Relaxed surfaces of MoNb2O3 (P4/mmm)

Miller indices refer to the conventional cell with roughly a = 4.2 Å, c = 4.2 Å. A slab's termination, or an adsorbate's site, needn't be the most stable one. Unless it was free, the lattice is the bulk crystal's, which may come from another functional.

A (100) slab (4 Mo, 8 Nb and 12 O atoms), relaxed in PBEsol with the first 12 atoms held:
24
Lattice="4.1519 0 0 0 4.155 0 0 0 29.3224" pbc="T T F"
O 2.076 0 11.545
O 0 2.077 11.545
Nb 2.076 2.077 11.545
O 0 0 13.622
Nb 2.076 0 13.622
Mo 0 2.077 13.622
O 2.076 0 15.7
O 0 2.077 15.7
Nb 2.076 2.077 15.7
O 0 0 17.777
Nb 2.076 0 17.777
Mo 0 2.077 17.777
O 2.076 0 7.399
O 0 2.077 7.419
Nb 2.076 2.077 7.524
Nb 2.076 0 9.423
Mo 0 2.077 9.43
O 0 0 9.509
O 0 2.077 19.824
O 2.076 0 19.892
Nb 2.076 2.077 19.968
Mo 0 2.077 21.844
Nb 2.076 0 21.926
O 0 0 22.428

A (001) slab (4 Mo, 8 Nb and 12 O atoms), relaxed in PBEsol with the first 12 atoms held:
24
Lattice="4.155 0 0 0 4.155 0 0 0 29.3117" pbc="T T F"
O 2.077 0 11.542
O 0 2.077 11.542
Mo 2.077 2.077 11.542
O 0 0 13.618
Nb 2.077 0 13.618
Nb 0 2.077 13.618
O 2.077 0 15.694
O 0 2.077 15.694
Mo 2.077 2.077 15.694
O 0 0 17.77
Nb 2.077 0 17.77
Nb 0 2.077 17.77
O 2.077 0 7.411
O 0 2.077 7.411
Mo 2.077 2.077 7.507
Nb 2.077 0 9.397
Nb 0 2.077 9.397
O 0 0 9.512
O 2.077 0 19.886
O 0 2.077 19.886
Mo 2.077 2.077 19.869
Nb 2.077 0 21.862
Nb 0 2.077 21.862
O 0 0 22.257

A (210) slab (6 Mo, 12 Nb and 18 O atoms), relaxed in PBEsol with the first 15 atoms held:
36
Lattice="4.1519 0 0 0 9.2908 0 0 0 25.9289" pbc="T T F"
O 0 0 11.106
Nb 2.076 0 11.106
Mo 0 4.645 11.106
O 0 2.787 12.035
Nb 2.076 2.787 12.035
O 2.076 7.433 12.035
Mo 0 0.929 12.964
O 0 5.574 12.964
Nb 2.076 5.574 12.964
O 2.076 3.716 13.894
O 0 8.362 13.894
Nb 2.076 8.362 13.894
O 0 1.858 14.823
Nb 2.076 1.858 14.823
Mo 0 6.504 14.823
O 0 7.433 7.375
Nb 2.076 7.346 7.567
O 0 0.88 8.264
O 2.076 5.518 8.307
Nb 2.076 0.863 8.435
Mo 0 8.363 9.171
O 0 3.768 9.293
Nb 2.076 3.793 9.313
O 2.076 1.88 10.186
O 0 6.519 10.233
Nb 2.076 6.502 10.161
O 2.076 0.05 15.697
O 0 4.585 15.861
Nb 2.076 4.697 15.886
Mo 0 2.61 16.633
O 0 7.539 16.664
Nb 2.076 7.494 16.691
O 2.076 5.725 17.491
Nb 2.076 1.125 17.556
Mo 0 9.042 18.024
O 0 1.727 18.438

A (110) slab (5 Mo, 10 Nb and 15 O atoms), relaxed in PBEsol with the first 12 atoms held:
30
Lattice="4.1519 0 0 0 5.876 0 0 0 28.001" pbc="T T F"
O 2.076 0 11.797
Mo 0 2.938 11.797
O 0 1.469 13.266
Nb 2.076 1.469 13.266
O 0 4.407 13.266
Nb 2.076 4.407 13.266
Mo 0 0 14.735
O 2.076 2.938 14.735
O 0 1.469 16.204
Nb 2.076 1.469 16.204
O 0 4.407 16.204
Nb 2.076 4.407 16.204
O 0 1.41 7.34
O 0 4.466 7.34
Nb 2.076 1.444 7.481
Nb 2.076 4.432 7.481
Mo 0 0 8.797
O 2.076 2.938 8.869
Nb 2.076 1.448 10.306
O 0 1.466 10.329
O 0 4.41 10.329
Nb 2.076 4.428 10.306
O 2.076 0 17.64
Mo 0 2.938 17.665
Nb 2.076 1.472 19.221
O 0 1.557 19.173
O 0 4.319 19.173
Nb 2.076 4.404 19.221
Mo 0 0 20.348
O 2.076 2.938 20.47
